Relaxed structures: Pnnm InS(010) on Fd-3m Si(111)

3 cells of InS(010) on 4 of Si(111), with [001] along [10-1]; the film is strained by −1.2% and −2.9% in the plane and +1.4% along its normal. The learned potential PET-MAD placed the film on the substrate, for up to three pairs of terminations. DFT then relaxed up to 6 Å on each side of the interface, with the rest of the substrate held and the rest of the film rigid, and the same atoms of each slab alone.

The interface (4 H, 30 In, 30 S and 64 Si atoms), relaxed in r2SCAN+rVV10:
128
Lattice="3.8403 0 0 0 13.3032 0 0 0 67.2" pbc="T T F"
H 0.012 0.006 7.499
H 1.932 3.332 7.499
H 0.012 6.657 7.499
H 1.932 9.983 7.499
Si 0.009 0.004 8.992
Si 1.929 3.33 8.992
Si 0.009 6.655 8.992
Si 1.929 9.981 8.992
Si 1.928 1.111 9.749
Si 0.008 4.437 9.749
Si 1.928 7.763 9.749
Si 0.008 11.088 9.749
Si 1.929 1.112 12.098
Si 0.009 4.438 12.098
Si 1.929 7.764 12.098
Si 0.009 11.09 12.098
Si 0.01 2.22 12.877
Si 1.93 5.546 12.877
Si 0.01 8.872 12.877
Si 1.93 12.198 12.877
Si 0 2.217 15.224
Si 1.92 5.543 15.224
Si 0 8.869 15.224
Si 1.92 12.195 15.224
Si 0 0 16.008
Si 1.92 3.326 16.008
Si 0 6.652 16.008
Si 1.92 9.977 16.008
Si 0 0 18.36
Si 1.92 3.326 18.36
Si 0 6.652 18.36
Si 1.92 9.977 18.36
Si 1.92 1.109 19.143
Si 0 4.434 19.143
Si 1.92 7.76 19.143
Si 0 11.086 19.143
Si 1.92 1.109 21.495
Si 0 4.434 21.495
Si 1.92 7.76 21.495
Si 0 11.086 21.495
Si 0 2.217 22.279
Si 1.92 5.543 22.279
Si 0 8.869 22.279
Si 1.92 12.195 22.279
Si 0 2.217 24.631
Si 1.92 5.543 24.631
Si 0 8.869 24.631
Si 1.92 12.195 24.631
Si 0 0 25.415
Si 1.92 3.326 25.415
Si 0 6.652 25.415
Si 1.92 9.977 25.415
Si 3.838 6.642 27.735
Si 3.838 0.024 27.816
Si 1.917 3.31 27.771
Si 1.918 9.982 27.758
Si 3.837 4.436 28.508
Si 1.917 7.753 28.483
Si 3.838 11.087 28.543
Si 1.917 1.125 28.67
Si 3.836 4.524 30.834
Si 1.916 7.716 30.812
Si 3.836 11.099 30.897
Si 1.915 1.181 31.096
Si 3.836 8.824 31.545
Si 1.915 5.557 31.719
Si 1.916 12.185 31.691
Si 3.835 2.398 31.791
S 3.835 8.194 33.662
S 1.917 11.864 33.83
S 3.834 2.988 33.918
In 1.914 4.853 34.284
In 1.915 9.476 34.682
In 3.837 0.313 35.12
In 1.913 5.59 37.142
In 1.916 1.375 37.176
In 1.912 10.095 37.299
S 3.835 3.146 37.544
S 3.833 7.316 37.525
S 3.833 11.743 37.551
S 1.914 0.74 39.684
S 1.914 5.174 39.684
S 1.914 9.609 39.684
In 3.836 3.541 40.057
In 3.836 7.976 40.057
In 3.836 12.41 40.057
In 3.831 2.572 42.651
In 3.831 7.006 42.651
In 3.831 11.441 42.651
S 1.912 0.94 43.022
S 1.912 5.374 43.022
S 1.912 9.808 43.022
S 3.836 3.153 45.113
S 3.836 7.587 45.113
S 3.836 12.021 45.113
In 1.914 0.353 45.48
In 1.914 4.788 45.48
In 1.914 9.222 45.48
In 1.919 1.324 48.076
In 1.919 5.758 48.076
In 1.919 10.192 48.076
S 3.837 2.955 48.447
S 3.837 7.39 48.447
S 3.837 11.824 48.447
S 1.914 0.74 50.535
S 1.914 5.174 50.535
S 1.914 9.609 50.535
In 3.836 3.541 50.908
In 3.836 7.976 50.908
In 3.836 12.41 50.908
In 3.831 2.572 53.502
In 3.831 7.006 53.502
In 3.831 11.441 53.502
S 1.912 0.94 53.873
S 1.912 5.374 53.873
S 1.912 9.808 53.873
S 3.832 3.154 55.981
S 3.832 7.588 55.981
S 3.832 12.023 55.981
In 1.912 0.353 56.326
In 1.912 4.787 56.326
In 1.912 9.222 56.326
In 1.906 1.661 58.762
In 1.906 6.096 58.762
In 1.906 10.53 58.762
S 3.828 2.781 59.756
S 3.828 7.216 59.756
S 3.828 11.65 59.756

The strained slab of Pnnm InS(010) alone (30 In and 30 S atoms), relaxed in r2SCAN+rVV10:
60
Lattice="3.8403 0 0 0 13.3032 0 0 0 40.32" pbc="T T F"
S 0.552 8.704 6.988
S 3.027 12.384 7.137
S 0.796 2.882 7.566
In 2.484 9.789 7.956
In 1.113 0.287 8.155
In 2.722 3.825 8.913
In 1.929 10.11 10.705
In 1.828 0.858 10.764
In 2.007 5.811 10.75
S 3.767 2.677 11.133
S 0.089 7.417 11.073
S 3.838 11.822 11.182
S 1.909 0.705 13.231
S 1.909 5.139 13.231
S 1.909 9.573 13.231
In 3.83 3.506 13.605
In 3.83 7.94 13.605
In 3.83 12.375 13.605
In 3.825 2.536 16.198
In 3.825 6.971 16.198
In 3.825 11.405 16.198
S 1.907 0.904 16.569
S 1.907 5.339 16.569
S 1.907 9.773 16.569
S 3.831 3.117 18.66
S 3.831 7.552 18.66
S 3.831 11.986 18.66
In 1.908 0.318 19.028
In 1.908 4.752 19.028
In 1.908 9.187 19.028
In 1.913 1.288 21.623
In 1.913 5.723 21.623
In 1.913 10.157 21.623
S 3.832 2.92 21.994
S 3.832 7.354 21.994
S 3.832 11.789 21.994
S 1.909 0.705 24.082
S 1.909 5.139 24.082
S 1.909 9.573 24.082
In 3.83 3.506 24.456
In 3.83 7.94 24.456
In 3.83 12.375 24.456
In 3.825 2.536 27.049
In 3.825 6.971 27.049
In 3.825 11.405 27.049
S 1.907 0.904 27.42
S 1.907 5.339 27.42
S 1.907 9.773 27.42
S 3.826 3.119 29.529
S 3.826 7.553 29.529
S 3.826 11.988 29.529
In 1.906 0.317 29.873
In 1.906 4.752 29.873
In 1.906 9.186 29.873
In 1.9 1.626 32.309
In 1.9 6.06 32.309
In 1.9 10.495 32.309
S 3.822 2.746 33.303
S 3.822 7.18 33.303
S 3.822 11.614 33.303
